Relaxed surfaces of NiGa2S4 (P-3m1)

Miller indices refer to the conventional cell with roughly a = 3.6 Å, c = 12.5 Å. A slab's termination, or an adsorbate's site, needn't be the most stable one. Unless it was free, the lattice is the bulk crystal's, which may come from another functional.

A (0001) slab (8 Ga, 4 Ni and 16 S atoms), relaxed in r2SCAN+rVV10:
28
Lattice="3.6127 0 0 0 12.51 0 0 0 22.8144" pbc="T T F"
S 0 2.087 6.992
S 1.806 5.215 6.99
S 0 8.342 6.992
S 1.806 11.47 6.99
Ga 1.806 1.044 8.024
Ga 0 4.172 8.015
Ga 1.806 7.299 8.024
Ga 0 10.427 8.015
S 1.806 1.055 10.219
S 0 4.178 10.212
S 1.806 7.31 10.219
S 0 10.433 10.212
Ni 1.806 3.153 11.411
Ni 0 6.241 11.404
Ni 1.806 9.408 11.411
Ni 0 12.496 11.404
S 0 2.084 12.596
S 1.806 5.216 12.602
S 0 8.339 12.596
S 1.806 11.471 12.602
Ga 0 2.095 14.791
Ga 1.806 5.222 14.799
Ga 0 8.35 14.791
Ga 1.806 11.477 14.799
S 1.806 1.052 15.822
S 0 4.179 15.824
S 1.806 7.307 15.822
S 0 10.434 15.824
